Relaxed structures: Fm-3m HgF2(110) on I-42d CuGaSe2(110)

2 cells of HgF2(110) on 1 of CuGaSe2(110), with [1-12] along [1-11]; the film is strained by +1.0% and −0.4% in the plane and −0.4% along its normal. The learned potential PET-MAD placed the film on the substrate, for up to three pairs of terminations. DFT then relaxed up to 6 Å on each side of the interface, with the rest of the substrate held and the rest of the film rigid, and the same atoms of each slab alone.

The interface (12 Cu, 48 F, 12 Ga, 24 Hg and 24 Se atoms), relaxed in r2SCAN+rVV10:
120
Lattice="6.7912 0 0 -2.1829 6.4309 0 0 0 60.48" pbc="T T F"
Se 3.39 2.473 7.32
Se -1.146 5.7 7.661
Ga 3.076 0.388 8.24
Cu 5.298 3.41 8.265
Cu 2.5 3.028 9.461
Ga 6.724 0.004 9.659
Se 0.098 2.423 9.674
Se 2.306 5.522 9.67
Se 3.437 2.401 11.605
Ga -1.067 3.226 11.63
Se -1.071 5.647 11.649
Cu 1.205 6.423 11.615
Cu 0 0 13.608
Se 0.021 2.399 13.623
Ga 2.304 3.215 13.608
Se 2.343 5.639 13.593
Ga 3.396 0 15.586
Se 3.435 2.424 15.601
Cu -1.091 3.215 15.586
Se -1.07 5.615 15.571
Se 0.039 2.424 17.549
Ga 0 0 17.564
Cu 2.304 3.215 17.564
Se 2.326 5.615 17.579
Cu 3.396 0 19.542
Se 3.417 2.399 19.527
Ga -1.091 3.215 19.542
Se -1.052 5.639 19.557
Cu 0 0 21.52
Se 0.021 2.399 21.535
Ga 2.304 3.215 21.52
Se 2.343 5.639 21.505
Ga 3.396 0 23.498
Se 3.435 2.424 23.513
Cu -1.091 3.215 23.498
Se -1.07 5.615 23.482
Se 0.041 2.412 25.446
Cu 2.312 3.196 25.488
Se 2.331 5.597 25.47
Ga -2.168 6.417 25.506
Cu 3.394 0.049 27.382
Ga 5.631 3.186 27.41
Se 3.359 2.437 27.471
Se -1.026 5.615 27.501
Se 0.096 2.289 29.317
Se 2.402 5.689 29.29
Cu -2.127 6.314 29.565
Ga 2.308 3.329 29.681
F 3.622 2.388 30.543
F -1.052 5.593 31.099
Hg -0.906 3.174 31.489
F 1.655 3.66 31.477
Hg 1.339 6.342 31.463
F 5.801 0.779 31.852
F 2.483 0.825 33.14
F 4.657 3.855 33.175
Hg -2.022 6.343 33.439
F 0.209 2.491 33.546
F 2.358 5.482 33.533
Hg 2.436 3.159 33.61
F -0.882 5.54 35.169
F 5.874 0.693 35.437
F 3.638 2.286 35.362
Hg -0.902 3.099 35.46
F 1.335 3.947 35.542
Hg 1.421 6.332 35.456
F 2.491 0.683 37.364
F 0.247 2.29 37.364
Hg 2.521 3.094 37.364
F 4.795 3.898 37.364
F 2.552 5.506 37.364
Hg -1.966 6.31 37.364
F 5.887 0.683 39.315
F 3.643 2.29 39.315
Hg -0.874 3.094 39.315
F 1.4 3.898 39.315
F -0.844 5.506 39.315
Hg 1.43 6.31 39.315
F 2.491 0.683 41.265
F 0.247 2.29 41.265
Hg 2.521 3.094 41.265
F 4.795 3.898 41.265
F 2.552 5.506 41.265
Hg -1.966 6.31 41.265
F 5.887 0.683 43.215
F 3.643 2.29 43.215
Hg -0.874 3.094 43.215
F 1.4 3.898 43.215
F -0.844 5.506 43.215
Hg 1.43 6.31 43.215
F 2.491 0.683 45.166
F 0.247 2.29 45.166
Hg 2.521 3.094 45.166
F 4.795 3.898 45.166
F 2.552 5.506 45.166
Hg -1.966 6.31 45.166
F 5.887 0.683 47.116
F 3.643 2.29 47.116
Hg -0.874 3.094 47.116
F 1.4 3.898 47.116
F -0.844 5.506 47.116
Hg 1.43 6.31 47.116
F 2.439 0.628 49.056
F 0.298 2.345 49.059
Hg 2.52 3.092 49.057
F 4.743 3.844 49.056
F 2.603 5.56 49.059
Hg -1.967 6.307 49.057
F 5.971 0.86 51.002
F 3.575 2.099 50.998
F 1.484 4.076 51.002
F -0.913 5.315 50.998
Hg -0.869 3.089 51.077
Hg 1.436 6.305 51.077
Hg 2.534 3.083 53.008
Hg -1.954 6.299 53.008
F 2.219 0.373 53.116
F 0.543 2.581 53.123
F 4.524 3.588 53.116
F 2.847 5.797 53.123

The strained slab of Fm-3m HgF2(110) alone (48 F and 24 Hg atoms), relaxed in r2SCAN+rVV10:
72
Lattice="6.7912 0 0 -2.1829 6.4309 0 0 0 35.84" pbc="T T F"
F 6.066 1.062 7.094
F 3.449 1.918 7.097
F 1.574 4.268 7.103
F -1.048 5.142 7.099
Hg -0.886 3.099 7.201
Hg 1.42 6.31 7.206
Hg 2.515 3.096 9.117
Hg -1.97 6.314 9.118
F 2.335 0.544 9.181
F 0.383 2.428 9.174
F 4.642 3.77 9.173
F 2.692 5.643 9.187
F 5.926 0.762 11.1
F 3.586 2.218 11.11
Hg -0.882 3.099 11.117
F 1.44 3.981 11.111
F -0.896 5.438 11.107
Hg 1.425 6.312 11.119
F 2.483 0.69 13.043
F 0.239 2.298 13.043
Hg 2.513 3.102 13.043
F 4.787 3.906 13.043
F 2.544 5.513 13.043
Hg -1.974 6.317 13.043
F 5.879 0.69 14.993
F 3.635 2.298 14.993
Hg -0.882 3.102 14.993
F 1.392 3.906 14.993
F -0.852 5.513 14.993
Hg 1.422 6.317 14.993
F 2.483 0.69 16.944
F 0.239 2.298 16.944
Hg 2.513 3.102 16.944
F 4.787 3.906 16.944
F 2.544 5.513 16.944
Hg -1.974 6.317 16.944
F 5.879 0.69 18.894
F 3.635 2.298 18.894
Hg -0.882 3.102 18.894
F 1.392 3.906 18.894
F -0.852 5.513 18.894
Hg 1.422 6.317 18.894
F 2.483 0.69 20.844
F 0.239 2.298 20.844
Hg 2.513 3.102 20.844
F 4.787 3.906 20.844
F 2.544 5.513 20.844
Hg -1.974 6.317 20.844
F 5.879 0.69 22.795
F 3.635 2.298 22.795
Hg -0.882 3.102 22.795
F 1.392 3.906 22.795
F -0.852 5.513 22.795
Hg 1.422 6.317 22.795
F 2.431 0.636 24.735
F 0.291 2.353 24.738
Hg 2.512 3.1 24.736
F 4.735 3.852 24.735
F 2.595 5.568 24.738
Hg -1.975 6.315 24.736
F 5.963 0.868 26.68
F 3.567 2.107 26.676
F 1.476 4.083 26.68
F -0.92 5.322 26.676
Hg -0.876 3.097 26.755
Hg 1.428 6.312 26.755
Hg 2.526 3.091 28.686
Hg -1.962 6.306 28.686
F 2.212 0.38 28.794
F 0.535 2.589 28.802
F 4.516 3.596 28.794
F 2.839 5.804 28.802
